Monoclinic WTlOIBr3 from first principles

WTlOIBr3 was modelled from WTlOBr4 (C2/m; itself a constructed crystal) by replacing 25% of the Br by I in an ordered pattern.

Method
r2SCAN+rVV10: meta-GGA DFT, gave the structure
HSE06: hybrid DFT, at the r2SCAN+rVV10 geometry
rVV10: plane-wave DFT, relaxed for itself

Computing times, on virtual CPUs of a shared AMD EPYC server
Method | k-points | One run
r2SCAN+rVV10 | 10×10×5 | 4 min on 1 CPU
rVV10 | 10×10×5 | 2.7 min on 1 CPU
HSE06 | 8×8×4 | 2.7 min on 6 CPUs
One run is the wall time to compute the 7-atom cell from scratch, at fixed geometry with those k-points, plus any analysis of its bands, orbitals and charges, which differs between methods.

The formation energy's elemental references include the Br2 molecule and the I2 molecule. HSE06 tends to make a metal's bands too wide and its moments too large, so a GGA is often nearer to measurement. The density of states is a broadened average over interpolated bands, and can be 20% or more from the value at the Fermi level itself.

Structure
Monoclinic, Cm (No. 8), with a = 13.297 Å, b = 3.785 Å, c = 7.965 Å, β = 108.5°
O 2a (0.9988, 0, 0.504)
I 2a (0.3438, 0, 0.185)
Br 2a (0.6460, 0, 0.797), 2a (0.3650, 0, 0.666), 2a (0.6362, 0, 0.347)
W 2a (0.4987, 0, 0.503)
Tl 2a (0.0113, 0, 0.999)

Stability
At 0 K, r2SCAN+rVV10 finds it unstable, with imaginary vibration at the zone centre (down to 52i cm⁻¹), though rVV10 finds no imaginary vibration at the zone centre.

Properties
Property | Method and value
Formation energy (eV/atom) | r2SCAN+rVV10 gives −1.145, rVV10 gives −1.141
Volume per atom (Å³) | r2SCAN+rVV10 gives 27.15, rVV10 gives 27.82
Bulk modulus (GPa) | rVV10 gives 33
Density of states within 0.4 eV of E_F (states/eV per atom) | r2SCAN+rVV10 gives 0.55, HSE06 gives 0.37, rVV10 gives 0.59
Shear modulus (GPa) | rVV10 gives 19

It has no band gap in r2SCAN+rVV10, and the states at the Fermi level are mainly W d and Br p. It has none in HSE06 either.